Relaxed crystal structures

Pr2Co14Al3 (R-3m), relaxed in r2SCAN:
{"group": "R-3m", "cell": {"a": 8.445, "c": 12.486}, "sites": [["Pr", "6c", 0, 0, 0.3395], ["Co", "6c", 0, 0, 0.0892], ["Co", "18f", 0.2878, 0, 0], ["Co", "18h", 0.164, 0.836, 0.4971], ["Al", "9d", 0.5, 0, 0.5]]}
